Relaxed structures from a DFT study of interstitial H in amorphous In-Ga-Zn oxide (In:Ga:Zn = 3:1:1)

They can include metastable forms and reference structures, such as a clean host or a free molecule. Learned potentials proposed many of the starting structures, and made any amorphous part.

A periodic cell (Ga14HIn42O98Zn14, charge +1), relaxed in r2SCAN:
169
Lattice="13.011 0 0 0 13.011 0 0 0 13.011" pbc="T T T"
Zn 0.946 8.097 0.122
O 5.069 9.823 0.207
In 6.434 1.024 0.26
In 1.367 2.876 0.474
O 12.518 9.414 0.472
O 2.572 4.671 0.734
Ga 3.407 10.499 0.807
In 8.84 11.357 0.795
In 11.189 3.397 0.908
Zn 6.559 8.725 0.91
In 4.369 3.544 0.997
O 12.88 0.29 1.071
O 6.193 5.127 1.116
In 0.221 11.284 1.241
Zn 10.879 8.793 1.322
In 7.632 3.593 1.369
O 10.099 1.656 1.548
O 9.499 4.623 1.552
O 2.293 11.732 1.572
O 8.071 9.616 1.707
O 4.958 12.936 1.677
O 7.71 12.892 1.708
O 5.884 2.395 1.807
O 10.725 11.342 1.763
O 12.964 3.189 1.935
O 1.185 7.496 1.929
H 5.128 0.867 1.971
O 2.676 2.19 2.083
Zn 11.329 0.307 2.157
In 2.177 5.828 2.494
O 3.355 9.44 2.452
O 5.967 7.757 2.6
In 3.068 0.222 2.766
Ga 5.768 5.932 2.761
O 4.098 5.076 2.909
Zn 8.897 1.253 2.99
O 10.458 8.73 3.171
O 0.06 10.468 3.171
O 7.998 3.146 3.321
In 6.373 12.291 3.316
Ga 4.819 8.987 3.401
In 1.545 8.974 3.465
In 1.122 2.595 3.657
In 8.167 8.842 3.687
O 6.03 10.316 3.843
In 10.888 10.735 3.78
In 9.69 4.347 3.928
O 11.505 5.345 3.872
O 1.561 4.567 3.983
O 8.799 6.625 4.025
O 11.714 12.79 4.022
Zn 10.718 7.101 4.125
O 4.662 0.191 4.221
O 1.597 0.487 4.27
O 8.878 10.766 4.347
O 7.819 0.351 4.454
O 9.991 2.251 4.535
O 6.122 5.334 4.455
O 1.725 7.209 4.619
In 4.312 4.302 4.935
In 0.473 11.811 4.916
In 0.206 5.708 5.084
O 4.341 8.569 5.117
In 7.724 2.32 5.247
O 3.136 2.556 5.265
O 1.508 10.034 5.364
O 0.025 2.502 5.542
In 11.339 1.132 5.616
O 7.314 8.405 5.647
Ga 4.474 1.253 5.669
In 7.567 6.205 5.719
O 11.933 7.381 5.725
Ga 8.36 11.877 5.718
O 8.555 4.252 5.812
O 11.743 10.644 5.815
O 5.708 2.635 5.993
In 5.658 9.886 6.074
In 2.987 7.557 6.321
O 6.597 11.786 6.311
In 1.678 1.353 6.443
O 3.652 5.51 6.47
In 13.008 9.052 6.452
O 9.875 12.756 6.465
O 0.112 12.973 6.788
O 3.505 0.402 7.008
O 10.947 4.784 7.031
O 0.707 5.214 7.031
O 8.914 10.566 7.24
O 8.079 2.073 7.336
Ga 9.497 3.662 7.338
O 8.993 6.789 7.34
Ga 10.676 11.032 7.313
O 10.827 2.215 7.512
In 12.546 3.548 7.518
O 6.555 5.453 7.48
In 11.086 6.738 7.552
O 1.377 8.059 7.583
O 4.036 10.392 7.593
In 8.278 8.702 7.67
In 2.512 4.552 7.927
O 11.279 9.104 7.899
In 6.462 3.365 7.97
O 4.307 7.568 8.017
O 1.477 2.697 8.085
O 6.42 9.505 8.115
Zn 6.719 11.459 8.232
In 9.49 0.777 8.343
Ga 3.61 12.064 8.296
Ga 5.048 5.964 8.478
O 4.523 4.129 8.782
Zn 0.006 12.618 8.75
O 8.586 4.098 8.913
Ga 4.648 9.159 8.907
O 10.989 12.032 8.876
O 1.939 12.006 9.154
O 8.034 12.511 9.211
In 8.043 6.03 9.33
O 5.2 12.21 9.341
O 11.922 6.923 9.52
O 12.366 3.75 9.627
O 2.383 5.802 9.6
In 1.416 7.688 9.614
O 8.828 7.931 9.674
Ga 11.53 8.764 9.68
Zn 6.478 0.589 9.943
O 6.389 2.5 9.943
O 6.083 6.382 9.956
O 3.369 1.798 10.104
O 2.993 9.032 10.092
O 12.79 0.905 10.182
In 1.352 2.335 10.199
O 9.526 1.676 10.312
O 0.182 9.385 10.275
Zn 11.319 2.331 10.361
In 9.385 11.658 10.548
O 5.422 9.262 10.629
Ga 4.682 2.948 10.654
Zn 8.237 3.172 10.768
O 10.466 9.806 10.792
In 1.908 10.778 10.861
In 12.592 5.329 10.976
O 8.101 5.086 11.466
In 5.707 11.1 11.502
O 1.21 3.955 11.585
In 8.666 8.643 11.596
In 2.728 5.518 11.715
O 0.965 6.836 11.654
O 6.709 12.841 11.691
Zn 3.398 0.578 11.755
O 4.593 4.412 11.787
Ga 3.997 8.685 11.752
Zn 12.026 10.245 11.813
O 7.959 10.549 11.871
O 3.614 11.694 11.924
In 6.051 5.983 12.011
O 0.285 11.677 11.978
Ga 12.859 0.508 12.182
O 1.582 1.29 12.174
O 11.632 2.01 12.307
O 4.146 6.988 12.33
O 10.033 12.399 12.325
O 4.662 1.929 12.423
O 11.2 4.914 12.427
Zn 9.688 1.264 12.523
O 2.398 9.414 12.64
O 8.034 2.393 12.682
O 7.386 7.421 12.74
O 10.17 7.826 12.846
In 9.41 5.93 12.897

A periodic cell (Ga14HIn42O98Zn14, charge +1), relaxed in HSE06:
169
Lattice="13.011 0 0 0 13.011 0 0 0 13.011" pbc="T T T"
Zn 0.958 8.089 0.129
O 5.056 9.834 0.211
In 6.432 1.031 0.267
In 1.392 2.891 0.479
O 12.535 9.419 0.469
O 2.614 4.667 0.731
Ga 3.407 10.463 0.845
In 8.81 11.345 0.803
In 11.195 3.36 0.884
Zn 6.55 8.721 0.93
In 4.401 3.557 0.958
O 12.874 0.244 1.053
O 6.185 5.126 1.119
In 0.272 11.269 1.226
Zn 10.888 8.81 1.321
In 7.637 3.608 1.375
O 9.517 4.598 1.529
O 10.109 1.637 1.555
O 2.326 11.741 1.567
O 8.046 9.623 1.743
O 7.687 12.88 1.713
O 4.959 12.985 1.698
O 5.892 2.42 1.79
O 10.685 11.315 1.77
O 12.96 3.158 1.907
O 1.218 7.488 1.938
H 5.131 0.91 1.989
Zn 11.327 0.259 2.136
O 2.659 2.191 2.095
In 2.188 5.815 2.485
O 3.341 9.441 2.487
O 5.907 7.755 2.595
In 3.067 0.238 2.769
Ga 5.749 5.937 2.761
Zn 8.878 1.229 2.975
O 4.086 5.093 2.95
O 10.501 8.732 3.176
O 0.083 10.478 3.154
O 8.024 3.131 3.315
In 6.348 12.303 3.328
Ga 4.809 8.991 3.431
In 1.533 8.967 3.478
In 1.106 2.599 3.647
In 8.194 8.849 3.708
In 10.904 10.726 3.781
In 9.732 4.266 3.937
O 1.482 4.58 3.931
O 11.472 5.333 3.914
O 5.995 10.341 3.858
O 8.768 6.711 4.026
O 11.716 12.774 4.026
Zn 10.694 7.095 4.138
O 4.651 0.212 4.225
O 1.596 0.493 4.268
O 6.144 5.328 4.441
O 8.906 10.749 4.371
O 7.804 0.343 4.458
O 9.988 2.209 4.548
O 1.7 7.226 4.648
In 0.474 11.815 4.914
In 4.354 4.311 4.956
In 0.2 5.721 5.085
O 4.333 8.579 5.145
In 7.741 2.309 5.249
O 3.147 2.589 5.274
O 1.478 10.037 5.361
O 0.018 2.492 5.53
In 11.347 1.11 5.625
Ga 4.466 1.274 5.67
In 7.58 6.209 5.703
O 11.924 7.372 5.745
O 7.296 8.416 5.66
Ga 8.368 11.865 5.722
O 8.589 4.254 5.791
O 11.749 10.64 5.822
O 5.728 2.631 5.992
In 5.662 9.89 6.082
In 2.982 7.556 6.329
O 6.614 11.77 6.316
In 1.675 1.37 6.431
O 3.64 5.515 6.46
In 13.005 9.041 6.451
O 9.871 12.752 6.477
O 0.121 12.985 6.774
O 3.493 0.416 6.997
O 0.709 5.184 7.003
O 10.943 4.785 7.111
O 8.093 2.088 7.332
Ga 9.493 3.656 7.345
O 8.983 6.804 7.343
O 8.924 10.55 7.251
Ga 10.679 11.024 7.317
O 6.549 5.445 7.437
O 10.831 2.209 7.509
In 12.546 3.545 7.521
In 11.069 6.747 7.56
O 1.373 8.056 7.585
O 4.045 10.401 7.594
In 8.256 8.705 7.668
In 2.51 4.558 7.918
O 11.298 9.101 7.903
In 6.471 3.376 7.966
O 4.287 7.559 8.04
O 1.48 2.705 8.076
O 6.412 9.505 8.121
Zn 6.716 11.463 8.238
In 9.493 0.773 8.346
Ga 3.611 12.075 8.282
Ga 5.07 5.966 8.456
Zn 0.018 12.621 8.742
O 4.526 4.145 8.764
O 8.553 4.111 8.899
Ga 4.641 9.165 8.902
O 10.989 12.028 8.875
O 1.944 11.991 9.136
O 8.052 12.505 9.226
In 8.061 6.038 9.333
O 5.201 12.235 9.316
O 11.895 6.914 9.526
O 12.403 3.735 9.637
O 2.324 5.779 9.597
In 1.428 7.691 9.611
O 8.807 7.938 9.677
Ga 11.54 8.759 9.679
O 6.382 2.5 9.926
O 6.108 6.355 9.936
Zn 6.489 0.583 9.957
O 3.351 1.841 10.112
O 2.983 9.035 10.094
O 12.818 0.909 10.181
In 1.344 2.363 10.198
O 9.527 1.702 10.291
O 0.191 9.369 10.274
Zn 11.334 2.314 10.359
Ga 4.687 2.963 10.639
O 5.397 9.289 10.626
In 9.382 11.625 10.553
Zn 8.23 3.179 10.767
O 10.476 9.792 10.797
In 1.925 10.788 10.849
In 12.615 5.327 10.965
O 8.128 5.106 11.471
In 5.68 11.106 11.513
O 1.222 3.964 11.602
In 8.654 8.629 11.6
Zn 3.394 0.6 11.746
In 2.733 5.519 11.7
O 0.971 6.832 11.651
Ga 3.989 8.695 11.748
O 6.676 12.834 11.71
O 4.606 4.427 11.769
Zn 12.053 10.237 11.802
O 7.958 10.53 11.876
O 3.609 11.711 11.878
In 6.054 5.999 11.993
O 0.306 11.674 11.959
Ga 12.881 0.505 12.178
O 1.58 1.314 12.183
O 11.62 1.976 12.302
O 4.143 6.989 12.283
O 9.978 12.386 12.326
O 4.674 1.947 12.416
O 11.237 4.896 12.42
Zn 9.676 1.251 12.52
O 2.407 9.419 12.647
O 8.027 2.397 12.693
O 7.341 7.448 12.717
In 9.462 5.903 12.883
O 10.131 7.817 12.872

A periodic cell (Ga14HIn42O98Zn14, charge +1), relaxed in r2SCAN:
169
Lattice="13.011 0 0 0 13.011 0 0 0 13.011" pbc="T T T"
Zn 1.039 8.16 0.114
O 5.064 9.794 0.163
In 6.146 0.921 0.455
In 1.385 2.868 0.451
O 12.573 9.448 0.463
O 2.555 4.692 0.741
In 8.819 11.445 0.67
Ga 3.578 10.773 0.845
In 11.205 3.389 0.864
Zn 6.51 8.743 0.937
O 12.786 0.265 1.001
In 4.348 3.584 1.02
O 6.212 5.166 1.118
In 0.328 11.313 1.198
In 7.604 3.575 1.281
Zn 10.932 8.966 1.345
O 10.073 1.673 1.504
O 9.497 4.601 1.53
O 4.918 12.303 1.507
O 2.289 11.842 1.622
O 10.619 11.256 1.721
O 7.757 12.983 1.735
O 5.85 2.444 1.822
O 12.97 3.137 1.908
O 1.23 7.523 1.911
O 7.656 10.04 1.859
O 2.726 2.192 2.048
Zn 11.262 0.281 2.093
In 2.177 5.841 2.506
O 3.397 9.537 2.489
O 5.983 7.756 2.648
In 3.349 0.276 2.714
Ga 5.805 5.918 2.781
Zn 8.79 1.321 2.913
O 4.108 5.102 2.923
In 6.466 11.755 2.853
O 0.012 10.466 3.12
O 10.313 8.779 3.157
O 7.954 3.196 3.281
In 1.56 9.007 3.422
Ga 4.756 8.905 3.479
In 1.17 2.544 3.614
In 8.074 8.861 3.739
In 9.673 4.355 3.845
O 11.456 5.384 3.838
In 10.816 10.77 3.776
O 1.523 4.544 3.946
O 8.734 6.683 4.004
O 5.98 10.187 4.038
O 11.691 12.795 3.962
O 4.939 0.23 4.143
Zn 10.656 7.143 4.107
O 1.719 0.458 4.224
O 8.773 10.842 4.329
H 6.599 0.359 4.525
O 7.594 0.394 4.546
O 9.891 2.181 4.477
O 6.146 5.305 4.473
O 1.689 7.213 4.595
In 0.491 11.831 4.809
In 4.332 4.278 4.93
In 0.175 5.703 5.039
In 7.73 2.442 5.243
O 3.166 2.519 5.199
O 4.317 8.481 5.196
O 1.494 10.053 5.318
O 0.014 2.459 5.482
In 11.305 1.123 5.57
Ga 4.505 1.218 5.614
In 7.57 6.215 5.74
O 11.907 7.393 5.687
O 7.295 8.393 5.726
O 8.629 4.306 5.785
O 11.712 10.652 5.762
Ga 8.278 11.819 5.802
O 5.706 2.64 5.999
In 5.592 9.859 6.169
In 2.93 7.481 6.336
In 1.694 1.316 6.388
In 13.004 9.065 6.394
O 6.547 11.774 6.42
O 9.811 12.761 6.431
O 3.649 5.473 6.463
O 0.115 12.946 6.733
O 3.536 0.375 6.961
O 0.722 5.196 6.974
O 10.971 4.79 7.059
O 8.918 10.544 7.238
O 8.08 2.135 7.325
Ga 10.678 11.028 7.277
Ga 9.505 3.694 7.358
O 9.004 6.787 7.362
O 10.82 2.214 7.462
In 12.563 3.527 7.47
O 6.564 5.436 7.493
In 11.1 6.753 7.536
O 1.338 8.062 7.572
In 8.256 8.693 7.706
O 4.027 10.398 7.665
In 2.51 4.531 7.928
O 11.298 9.121 7.872
O 1.479 2.667 8.033
In 6.426 3.351 7.994
O 4.259 7.544 8.06
O 6.405 9.492 8.178
In 9.458 0.795 8.309
Zn 6.678 11.452 8.326
Ga 3.632 12.099 8.323
Ga 5.067 5.968 8.498
Zn 0.034 12.632 8.708
O 4.514 4.151 8.802
O 10.988 12.038 8.828
O 8.61 4.109 8.946
Ga 4.617 9.132 8.964
O 1.959 12.047 9.17
O 8.035 12.517 9.245
In 8.066 6.03 9.361
O 5.203 12.265 9.407
O 11.926 6.932 9.509
O 12.405 3.746 9.601
O 2.302 5.769 9.599
In 1.427 7.699 9.61
O 8.837 7.936 9.688
Ga 11.561 8.777 9.65
O 6.363 2.507 9.966
O 6.106 6.389 9.972
Zn 6.552 0.605 10.085
O 12.746 0.914 10.127
O 3.331 1.853 10.086
O 2.984 9.03 10.139
In 1.3 2.365 10.172
O 0.2 9.401 10.25
O 9.497 1.703 10.263
Zn 11.286 2.356 10.306
In 9.478 11.656 10.487
Ga 4.66 2.957 10.689
O 5.411 9.268 10.655
Zn 8.203 3.197 10.799
O 10.496 9.793 10.784
In 1.929 10.796 10.879
In 12.622 5.345 10.958
O 8.121 5.136 11.515
In 5.712 11.116 11.493
O 1.212 3.971 11.589
In 8.667 8.656 11.593
Zn 3.321 0.6 11.688
In 2.727 5.537 11.72
O 0.982 6.873 11.657
O 4.603 4.433 11.805
Ga 3.985 8.739 11.847
Zn 12.068 10.229 11.797
O 8.004 10.58 11.83
O 6.693 12.852 11.841
O 0.282 11.697 11.928
O 3.63 11.745 11.915
In 6.051 6.029 12.036
Ga 12.785 0.514 12.128
O 1.512 1.296 12.13
O 11.583 2.039 12.247
O 4.133 7.007 12.338
O 10.071 12.459 12.261
O 11.234 4.971 12.433
Zn 9.606 1.306 12.476
O 4.545 1.936 12.457
O 7.933 2.353 12.64
O 2.429 9.546 12.709
O 7.372 7.493 12.779
In 9.454 5.979 12.938
O 10.104 7.92 12.96

A periodic cell (Ga14HIn42O98Zn14, charge +1), relaxed in HSE06:
169
Lattice="13.011 0 0 0 13.011 0 0 0 13.011" pbc="T T T"
Zn 1.05 8.158 0.118
O 5.051 9.81 0.167
In 6.153 0.931 0.45
In 1.409 2.886 0.456
O 12.576 9.45 0.459
O 2.592 4.689 0.737
In 8.808 11.425 0.685
In 11.217 3.345 0.842
Ga 3.567 10.782 0.841
O 12.772 0.228 0.982
In 4.37 3.58 1.007
Zn 6.49 8.739 0.955
O 6.206 5.155 1.118
In 0.346 11.303 1.19
In 7.617 3.587 1.296
Zn 10.95 8.921 1.342
O 10.079 1.657 1.527
O 9.527 4.57 1.518
O 4.901 12.328 1.497
O 2.29 11.869 1.595
O 10.591 11.27 1.744
O 7.726 12.954 1.732
O 5.87 2.455 1.807
O 12.972 3.099 1.886
O 1.286 7.526 1.918
O 7.64 10.038 1.882
Zn 11.264 0.247 2.093
O 2.726 2.198 2.054
In 2.19 5.829 2.495
O 3.384 9.591 2.519
O 5.88 7.747 2.618
In 3.333 0.284 2.711
Ga 5.778 5.92 2.772
In 6.413 11.745 2.827
Zn 8.769 1.272 2.909
O 4.096 5.093 2.957
O 0.046 10.481 3.111
O 10.387 8.785 3.157
O 7.999 3.16 3.278
In 1.564 9.012 3.434
Ga 4.736 8.92 3.491
In 1.169 2.553 3.613
In 8.073 8.913 3.781
In 10.852 10.755 3.778
In 9.776 4.187 3.856
O 1.435 4.565 3.89
O 11.414 5.377 3.885
O 8.667 6.854 4.012
O 5.986 10.186 4.036
O 11.709 12.778 3.981
O 4.928 0.239 4.13
Zn 10.604 7.131 4.117
O 1.721 0.471 4.225
O 6.168 5.301 4.45
O 8.822 10.828 4.36
H 6.618 0.347 4.522
O 9.913 2.125 4.497
O 7.604 0.4 4.556
O 1.666 7.237 4.619
In 0.503 11.837 4.816
In 4.376 4.287 4.956
In 0.168 5.73 5.042
In 7.73 2.441 5.244
O 3.174 2.549 5.196
O 4.288 8.519 5.207
O 1.468 10.056 5.324
O 0.014 2.453 5.478
In 11.331 1.088 5.597
Ga 4.495 1.232 5.596
O 8.669 4.308 5.747
In 7.582 6.226 5.718
O 11.89 7.384 5.705
O 7.248 8.41 5.77
O 11.722 10.648 5.781
Ga 8.3 11.801 5.819
O 5.715 2.639 5.994
In 5.594 9.86 6.179
In 2.927 7.492 6.339
In 1.695 1.341 6.383
O 3.626 5.484 6.444
In 12.999 9.051 6.393
O 6.567 11.755 6.413
O 9.814 12.755 6.457
O 0.128 12.964 6.729
O 3.527 0.388 6.943
O 0.717 5.172 6.948
O 10.962 4.793 7.14
O 8.087 2.152 7.315
O 8.929 10.524 7.253
Ga 10.684 11.01 7.294
Ga 9.497 3.691 7.355
O 6.547 5.428 7.435
O 8.988 6.801 7.368
O 10.822 2.212 7.46
In 12.56 3.529 7.477
In 11.076 6.764 7.544
O 1.336 8.056 7.572
In 8.222 8.694 7.717
O 4.032 10.408 7.66
In 2.503 4.548 7.919
O 11.313 9.112 7.882
O 1.485 2.684 8.028
In 6.436 3.369 7.993
O 4.251 7.542 8.072
O 6.393 9.507 8.2
In 9.456 0.796 8.313
Zn 6.67 11.466 8.324
Ga 3.63 12.109 8.306
Ga 5.088 5.973 8.474
Zn 0.043 12.633 8.708
O 4.514 4.169 8.778
O 10.986 12.028 8.84
O 8.561 4.12 8.921
Ga 4.608 9.143 8.96
O 1.965 12.033 9.158
O 8.048 12.516 9.253
In 8.088 6.037 9.371
O 5.195 12.284 9.387
O 11.895 6.921 9.517
O 12.433 3.737 9.61
O 2.257 5.759 9.596
In 1.439 7.705 9.607
O 8.815 7.944 9.696
Ga 11.564 8.766 9.657
O 6.354 2.509 9.951
O 6.13 6.356 9.952
Zn 6.546 0.601 10.082
O 12.777 0.922 10.129
O 3.321 1.881 10.1
O 2.975 9.037 10.135
O 9.499 1.73 10.24
In 1.302 2.386 10.173
Zn 11.303 2.341 10.306
O 0.203 9.382 10.251
In 9.467 11.627 10.491
Ga 4.664 2.97 10.679
O 5.384 9.297 10.655
Zn 8.197 3.198 10.798
O 10.499 9.779 10.791
In 12.647 5.344 10.946
In 1.939 10.801 10.868
O 8.153 5.155 11.514
In 5.695 11.122 11.506
O 1.227 3.979 11.599
In 8.654 8.64 11.604
Zn 3.32 0.619 11.697
In 2.734 5.538 11.707
O 0.99 6.869 11.654
O 4.611 4.445 11.788
Ga 3.98 8.75 11.845
Zn 12.086 10.228 11.785
O 8.005 10.561 11.846
O 6.664 12.851 11.841
O 0.299 11.695 11.909
O 3.622 11.755 11.899
In 6.051 6.039 12.021
Ga 12.809 0.512 12.126
O 1.513 1.32 12.143
O 11.567 2.004 12.243
O 4.131 7.01 12.293
O 10.019 12.443 12.26
O 11.28 4.943 12.429
Zn 9.598 1.29 12.482
O 4.559 1.952 12.459
O 7.942 2.367 12.653
O 2.433 9.553 12.705
O 7.32 7.518 12.754
In 9.512 5.934 12.923
O 10.073 7.885 12.97

A periodic cell (Ga14HIn42O98Zn14, charge -1), relaxed in r2SCAN:
169
Lattice="13.011 0 0 0 13.011 0 0 0 13.011" pbc="T T T"
Zn 1.073 8.159 0.149
O 5.114 9.764 0.194
In 6.121 0.888 0.514
In 1.369 2.871 0.494
O 12.543 9.393 0.482
O 2.557 4.663 0.765
In 8.833 11.276 0.78
In 11.154 3.346 0.901
O 5.951 4.937 0.872
Zn 6.557 8.618 0.929
Ga 3.631 10.79 0.902
O 12.82 0.265 1.039
In 4.345 3.475 1.156
In 0.256 11.277 1.214
Zn 10.908 8.712 1.299
In 7.54 3.599 1.418
O 9.492 4.566 1.533
O 10.096 1.588 1.586
O 2.227 11.818 1.56
O 4.843 12.298 1.634
O 8.081 9.536 1.71
O 7.622 12.75 1.687
O 10.682 11.351 1.801
O 12.928 3.124 1.944
O 1.349 7.527 1.94
O 5.908 2.33 2.032
O 2.639 2.2 2.141
Zn 11.327 0.268 2.183
In 2.296 5.833 2.521
O 5.86 7.678 2.546
O 3.429 9.626 2.53
In 3.195 0.254 2.701
Zn 8.684 1.047 2.736
H 7.468 5.349 2.692
Ga 5.94 5.82 2.791
O 4.188 4.957 2.917
O 10.545 8.72 3.142
O 0.088 10.489 3.175
O 8.235 2.919 3.277
In 6.263 12.182 3.279
Ga 4.844 8.943 3.419
In 1.628 9.024 3.465
In 1.11 2.569 3.67
In 8.169 8.845 3.734
In 10.94 10.707 3.785
O 11.48 5.349 3.854
O 6.143 10.201 3.896
In 9.665 4.355 3.98
O 1.561 4.565 3.968
O 8.826 6.757 4.141
Zn 10.737 7.124 4.15
O 11.72 12.823 4.064
O 4.695 0.212 4.221
O 1.675 0.482 4.284
O 7.844 0.242 4.386
O 8.965 10.681 4.441
O 1.722 7.231 4.627
O 5.878 5.615 4.67
In 0.52 11.83 4.901
In 4.287 4.333 4.997
In 0.205 5.71 5.052
O 4.31 8.623 5.147
In 7.728 2.215 5.174
O 10.007 2.532 5.177
O 3.147 2.575 5.324
O 1.513 10.037 5.386
O 0.047 2.481 5.562
In 11.371 1.084 5.72
Ga 4.486 1.265 5.676
O 11.945 7.371 5.741
O 7.301 8.434 5.743
Ga 8.363 11.85 5.72
O 8.338 4.289 5.752
In 7.519 6.257 5.761
O 11.763 10.656 5.832
O 5.744 2.625 5.964
In 5.669 9.872 6.127
In 2.975 7.6 6.34
O 6.607 11.781 6.336
In 1.7 1.353 6.464
O 3.543 5.552 6.492
In 13.005 9.051 6.463
O 9.869 12.72 6.498
O 0.142 12.958 6.812
O 10.919 4.714 6.898
O 3.529 0.401 7.026
O 0.603 5.239 7.035
Ga 9.525 3.497 7.074
O 8.092 1.958 7.257
O 8.896 10.564 7.335
Ga 10.669 11.001 7.33
O 9.015 6.781 7.358
In 12.512 3.527 7.533
O 6.54 5.486 7.523
In 11.097 6.641 7.535
O 1.369 8.071 7.614
O 4.03 10.394 7.636
O 10.913 2.113 7.696
In 8.275 8.684 7.734
In 6.599 3.383 7.883
In 2.414 4.606 7.923
O 11.273 9.101 7.896
O 1.462 2.713 8.104
O 4.274 7.576 8.071
O 6.415 9.515 8.174
Zn 6.733 11.473 8.266
Ga 3.619 12.074 8.335
In 9.454 0.752 8.389
Ga 5.036 5.972 8.491
O 4.48 4.118 8.648
O 8.6 4.016 8.733
Zn 0.008 12.61 8.78
O 10.989 11.998 8.903
Ga 4.642 9.167 8.962
O 1.949 12.018 9.2
In 8.073 5.933 9.305
O 8.012 12.507 9.305
O 5.211 12.227 9.364
O 11.874 6.885 9.511
O 12.35 3.775 9.642
O 2.3 5.79 9.621
In 1.448 7.721 9.654
O 8.797 7.869 9.7
Ga 11.518 8.726 9.666
O 6.34 2.514 9.863
O 6.098 6.333 9.958
Zn 6.454 0.61 10.064
O 3.335 1.8 10.129
O 12.738 0.919 10.175
In 1.295 2.355 10.223
O 2.993 9.068 10.153
O 9.454 1.678 10.348
Zn 11.249 2.357 10.331
Ga 4.587 3.099 10.306
O 0.164 9.365 10.265
In 9.427 11.605 10.548
O 5.423 9.253 10.663
Zn 8.152 3.113 10.833
O 10.461 9.746 10.808
In 1.95 10.816 10.944
In 12.58 5.354 11
O 8.142 5.023 11.381
In 5.747 11.09 11.524
O 1.159 3.962 11.621
O 4.475 4.38 11.567
In 8.626 8.583 11.609
O 0.959 6.869 11.687
Zn 3.362 0.638 11.791
In 2.691 5.505 11.754
Zn 12.055 10.177 11.803
O 6.608 12.891 11.821
Ga 4.006 8.73 11.867
O 7.961 10.517 11.856
O 0.243 11.675 11.943
O 3.661 11.754 11.945
In 5.973 5.895 11.982
Ga 12.777 0.509 12.17
O 1.502 1.297 12.165
O 11.531 1.989 12.286
O 4.108 6.985 12.311
O 9.996 12.383 12.337
O 11.199 4.905 12.44
Zn 9.556 1.24 12.535
O 4.445 1.895 12.743
O 7.386 7.304 12.744
O 2.456 9.538 12.729
O 7.91 2.329 12.759
O 10.154 7.775 12.837
In 9.373 5.872 12.888
